Relaxed structures from a DFT study of gaseous SnCl4(NCMe); name: (acetonitrile)tetrachlorotin

They can include metastable forms and fragments. An ion may have rearranged or come apart. Learned potentials proposed many of the starting structures.

The neutral form of SnCl4(NCMe) (2 C, 4 Cl, 3 H, 1 N and 1 Sn atoms, singlet), relaxed in ωB97X-D3(BJ):
11
pbc="F F F"
Sn -0.336 2.417 0.025
Cl -0.692 4.701 0.055
Cl -0.382 1.961 2.27
Cl 1.707 2.328 -1.008
Cl -2.145 1.738 -1.207
C 0.369 -2.682 -0.026
C 0.189 -1.235 -0.014
N 0.046 -0.101 -0.005
H 1.303 -2.928 -0.533
H -0.464 -3.147 -0.554
H 0.403 -3.052 0.999

The cation of SnCl4(NCMe) (2 C, 4 Cl, 3 H, 1 N and 1 Sn atoms, charge +1, doublet), relaxed in ωB97X-D3(BJ):
11
pbc="F F F"
Sn 1.592 -1.201 0.683
Cl 3.434 -1.84 2.271
Cl 1.848 0.261 2.493
Cl 0.306 -3.025 0.953
Cl 2.858 -0.887 -1.146
C -2.053 1.371 -1.067
C -0.943 0.623 -0.508
N -0.068 0.033 -0.067
H -1.809 2.436 -1.052
H -2.945 1.185 -0.466
H -2.221 1.043 -2.094

The anion of SnCl4(NCMe) (2 C, 4 Cl, 3 H, 1 N and 1 Sn atoms, charge -1, doublet), relaxed in ωB97X-D3(BJ):
11
pbc="F F F"
Sn -0.421 2.62 0.424
Cl -2.03 1.034 1.192
Cl 1.564 1.615 1.283
Cl -0.755 4.41 2.106
Cl -0.23 1.854 -1.951
C 0.241 -1.448 -0.417
C 0.453 -2.867 -0.693
N 0.619 -3.984 -0.91
H 1.078 -1.042 0.152
H -0.672 -1.304 0.161
H 0.152 -0.886 -1.347

The neutral form of SnCl3(NCMe) (2 C, 3 Cl, 3 H, 1 N and 1 Sn atoms, doublet), relaxed in ωB97X-D3(BJ):
10
pbc="F F F"
Sn -0.382 1.971 -1.068
Cl 0.954 0.421 -2.192
Cl -2.289 0.748 -0.505
Cl -1.078 3.499 -2.697
C 0.396 -1.596 1.024
C 0.614 -0.168 1.21
N 0.766 0.967 1.315
H -0.676 -1.782 0.949
H 0.811 -2.152 1.866
H 0.883 -1.907 0.098

The cation of SnCl3(NCMe) (2 C, 3 Cl, 3 H, 1 N and 1 Sn atoms, charge +1, singlet), relaxed in ωB97X-D3(BJ):
10
pbc="F F F"
Sn -1.805 1.011 1.24
Cl -1.482 3.184 0.787
Cl -1.311 0.346 3.324
Cl -3.594 0.052 0.286
C 1.738 -0.974 -1.193
C 0.651 -0.366 -0.454
N -0.207 0.114 0.131
H 2.649 -0.397 -1.021
H 1.873 -2 -0.845
H 1.488 -0.97 -2.257

The anion of SnCl3(NCMe) (2 C, 3 Cl, 3 H, 1 N and 1 Sn atoms, charge -1, singlet), relaxed in ωB97X-D3(BJ):
10
pbc="F F F"
Sn -2.102 1.027 -2.231
Cl 0.207 1.857 -2.19
Cl -2.516 1.373 0.163
Cl -1.511 -1.347 -2.031
C 0.664 -0.327 0.722
C 1.636 -0.8 1.703
N 2.401 -1.174 2.477
H 0.274 -1.159 0.134
H 1.123 0.387 0.038
H -0.175 0.164 1.216
